Relaxed structures from a DFT study of the Al vacancy on Al-terminated L12 Al3Zr(110)

They can include metastable forms and reference structures, such as a clean host or a free molecule. Learned potentials proposed many of the starting structures, and made any amorphous part.

A slab (Al65Zr18), relaxed in r2SCAN with the first 36 atoms held:
83
Lattice="12.259 0 0 0 11.5579 0 0 0 24" pbc="T T F"
Al 2.043 1.445 6.5
Al 6.13 1.445 6.5
Al 10.216 1.445 6.5
Al 2.043 4.334 6.5
Al 6.13 4.334 6.5
Al 10.216 4.334 6.5
Al 2.043 7.224 6.5
Al 6.13 7.224 6.5
Al 10.216 7.224 6.5
Al 2.043 10.113 6.5
Al 6.13 10.113 6.5
Al 10.216 10.113 6.5
Zr 0 0 7.945
Zr 4.086 0 7.945
Zr 8.173 0 7.945
Al 0 2.889 7.945
Al 4.086 2.889 7.945
Al 8.173 2.889 7.945
Zr 0 5.779 7.945
Zr 4.086 5.779 7.945
Zr 8.173 5.779 7.945
Al 0 8.668 7.945
Al 4.086 8.668 7.945
Al 8.173 8.668 7.945
Al 2.043 1.445 9.389
Al 6.13 1.445 9.389
Al 10.216 1.445 9.389
Al 2.043 4.334 9.389
Al 6.13 4.334 9.389
Al 10.216 4.334 9.389
Al 2.043 7.224 9.389
Al 6.13 7.224 9.389
Al 10.216 7.224 9.389
Al 2.043 10.113 9.389
Al 6.13 10.113 9.389
Al 10.216 10.113 9.389
Al 8.173 0.004 10.824
Al 8.173 5.78 10.846
Al 4.091 11.556 10.817
Al 12.255 11.556 10.817
Zr 0.007 2.895 10.903
Zr 4.079 2.895 10.902
Zr 8.173 2.895 10.882
Al 0.006 5.779 10.852
Al 4.081 5.779 10.852
Zr -0.001 8.662 10.87
Zr 4.087 8.662 10.87
Zr 8.173 8.663 10.88
Al 2.043 1.422 12.27
Al 6.131 1.487 12.335
Al 10.215 1.487 12.335
Al 6.126 4.334 12.331
Al 10.22 4.334 12.331
Al 2.043 7.243 12.343
Al 6.13 7.244 12.333
Al 10.215 7.244 12.333
Al 2.043 10.08 12.31
Al 6.131 10.092 12.317
Al 10.214 10.092 12.317
Al 2.043 4.301 12.433
Zr 4.095 0.001 13.643
Zr 12.251 0.001 13.643
Zr 8.173 11.556 13.648
Zr 0.012 5.811 13.705
Zr 4.074 5.811 13.705
Zr 8.173 5.782 13.701
Al 0.011 8.691 13.938
Al 4.075 8.691 13.938
Al 0.044 2.896 14.013
Al 4.042 2.896 14.013
Al 8.173 2.887 13.961
Al 8.172 8.671 13.975
Al 2.043 1.338 15.05
Al 6.15 1.456 15.116
Al 10.195 1.456 15.116
Al 6.083 4.279 15.131
Al 10.262 4.279 15.131
Al 2.043 10.079 15.126
Al 6.123 10.081 15.14
Al 10.223 10.08 15.14
Al 6.106 7.287 15.157
Al 10.239 7.287 15.157
Al 2.043 7.355 15.172

A slab (Al65Zr18), relaxed in r2SCAN with the first 36 atoms held:
83
Lattice="12.259 0 0 0 11.5579 0 0 0 24" pbc="T T F"
Al 2.043 1.445 6.5
Al 6.13 1.445 6.5
Al 10.216 1.445 6.5
Al 2.043 4.334 6.5
Al 6.13 4.334 6.5
Al 10.216 4.334 6.5
Al 2.043 7.224 6.5
Al 6.13 7.224 6.5
Al 10.216 7.224 6.5
Al 2.043 10.113 6.5
Al 6.13 10.113 6.5
Al 10.216 10.113 6.5
Zr 0 0 7.945
Zr 4.086 0 7.945
Zr 8.173 0 7.945
Al 0 2.889 7.945
Al 4.086 2.889 7.945
Al 8.173 2.889 7.945
Zr 0 5.779 7.945
Zr 4.086 5.779 7.945
Zr 8.173 5.779 7.945
Al 0 8.668 7.945
Al 4.086 8.668 7.945
Al 8.173 8.668 7.945
Al 2.043 1.445 9.389
Al 6.13 1.445 9.389
Al 10.216 1.445 9.389
Al 2.043 4.334 9.389
Al 6.13 4.334 9.389
Al 10.216 4.334 9.389
Al 2.043 7.224 9.389
Al 6.13 7.224 9.389
Al 10.216 7.224 9.389
Al 2.043 10.113 9.389
Al 6.13 10.113 9.389
Al 10.216 10.113 9.389
Al 4.086 0.004 10.823
Al 4.087 5.78 10.846
Al 0.005 11.556 10.817
Al 8.168 11.556 10.817
Zr 4.086 2.896 10.882
Zr 8.18 2.895 10.902
Zr 12.252 2.895 10.903
Al 8.178 5.779 10.852
Al 12.253 5.78 10.852
Zr 0.001 8.662 10.87
Zr 4.086 8.663 10.88
Zr 8.172 8.662 10.87
Al 10.216 1.423 12.27
Al 2.044 1.487 12.335
Al 6.129 1.487 12.335
Al 2.039 4.335 12.331
Al 6.134 4.334 12.331
Al 2.044 7.245 12.333
Al 6.129 7.245 12.333
Al 10.216 7.243 12.343
Al 2.045 10.092 12.317
Al 6.127 10.092 12.317
Al 10.216 10.08 12.31
Al 10.216 4.301 12.433
Zr 0.009 0.001 13.642
Zr 4.086 -0.001 13.647
Zr 8.164 0.001 13.642
Zr 4.086 5.783 13.701
Zr 8.185 5.812 13.705
Zr 12.246 5.812 13.705
Al 8.184 8.692 13.938
Al 12.248 8.692 13.937
Al 4.087 2.888 13.961
Al 8.217 2.897 14.012
Al 12.214 2.896 14.013
Al 4.086 8.671 13.976
Al 10.215 1.338 15.05
Al 2.065 1.457 15.116
Al 6.109 1.457 15.116
Al 1.997 4.28 15.13
Al 6.176 4.28 15.131
Al 2.037 10.081 15.14
Al 6.136 10.082 15.139
Al 10.216 10.079 15.126
Al 2.019 7.289 15.158
Al 6.154 7.288 15.157
Al 10.216 7.356 15.172
